Relaxed point defects in Hf11N12 (P-1)

Each is one defect in a periodic cell, named by the atoms that it adds and removes. Nearby atoms may have rearranged, and its site needn't be the most stable one. Unless it was free, the lattice is the bulk crystal's, which may come from another functional.

One interstitial F atom (FHf44N48), relaxed in r2SCAN with the lattice free:
93
Lattice="1.6022 -7.9236 6.7592 -7.9995 -1.5567 6.7856 -0.0055 -3.2537 -13.5896" pbc="T T T"
N -0.008 -3.246 -11.299
N -1.607 -4.828 -9.095
Hf 0.004 -6.392 -9.002
Hf 0.033 -3.273 -9.01
N 0.064 -9.533 -6.774
Hf -1.615 -8.131 -6.788
N -3.122 -6.452 -6.815
N -0.081 -6.456 -6.828
Hf -1.603 -4.809 -6.804
N -3.11 -3.158 -6.782
N -0.103 -3.158 -6.804
Hf -6.384 -6.361 -4.656
Hf -3.185 -9.62 -4.619
Hf -0.019 -9.598 -4.596
Hf -3.234 -6.369 -4.617
Hf 0.021 -6.358 -4.643
Hf -3.209 -3.233 -4.599
Hf 0.037 -3.249 -4.6
N -1.601 -11.167 -4.465
N -4.803 -7.984 -4.536
N -1.602 -7.985 -4.545
N -1.597 -4.797 -4.518
N -4.795 -4.792 -4.444
N -6.405 -6.391 -2.39
N 0.001 -6.411 -2.381
Hf -4.798 -11.205 -2.253
N -6.403 -9.555 -2.27
N -3.225 -9.585 -2.325
N -0.006 -9.575 -2.291
Hf -1.614 -7.959 -2.272
N -3.205 -6.395 -2.317
N -6.376 -3.217 -2.309
N -3.191 -3.211 -2.292
N 0.005 -3.201 -2.296
Hf -1.63 -11.208 -2.216
Hf -4.842 -7.944 -2.23
Hf -4.803 -4.84 -2.193
Hf -1.566 -4.827 -2.203
Hf -1.61 -1.582 -2.217
N -1.897 -8.123 -0.155
Hf -3.228 -9.734 -0.053
Hf 0.005 -9.39 -0.06
N -4.909 -11.113 -0.039
Hf -6.405 -9.423 -0.015
N -4.761 -8.019 -0.046
Hf -3.218 -6.386 -0.034
N -1.673 -4.752 -0.001
N -4.702 -4.739 0.001
Hf -6.373 -3.364 -0.021
Hf -0.001 -3.338 -0.015
Hf -3.187 -3.063 -0.011
N -1.514 -1.657 -0.013
Hf 0 -0.017 0.01
F 0.008 -7.406 0.732
Hf -1.577 -7.884 2.113
Hf -4.781 -11.186 2.163
N -6.398 -9.552 2.243
N -3.179 -9.528 2.223
N 0.003 -9.549 2.236
Hf -4.825 -7.925 2.163
Hf -4.802 -4.799 2.2
Hf -1.58 -4.775 2.202
Hf -4.774 -1.561 2.151
Hf -1.622 -1.553 2.187
N -6.397 -6.355 2.342
N -3.188 -6.364 2.262
N -6.415 -3.156 2.256
N -3.197 -3.174 2.271
N 0.003 -3.161 2.268
N 0.007 -6.191 2.573
N -1.605 -7.951 4.359
N -4.81 -1.582 4.42
Hf -6.399 -9.499 4.52
Hf -3.159 -9.523 4.538
N -4.782 -7.946 4.467
N -4.802 -4.765 4.499
N -1.61 -4.74 4.529
Hf -6.423 -6.388 4.61
Hf -3.177 -6.368 4.567
Hf -0.034 -6.391 4.648
Hf -6.381 -3.155 4.572
Hf -3.236 -3.127 4.587
N -6.086 -9.663 6.633
N -3.222 -9.57 6.714
Hf -4.763 -7.941 6.747
N -6.319 -6.304 6.804
N -3.275 -6.284 6.768
Hf -4.801 -4.609 6.772
N -6.477 -3.21 6.751
Hf -6.423 -9.456 8.924
N -4.804 -7.92 9.038
Hf -6.415 -6.321 8.994
N -6.402 -9.505 11.236
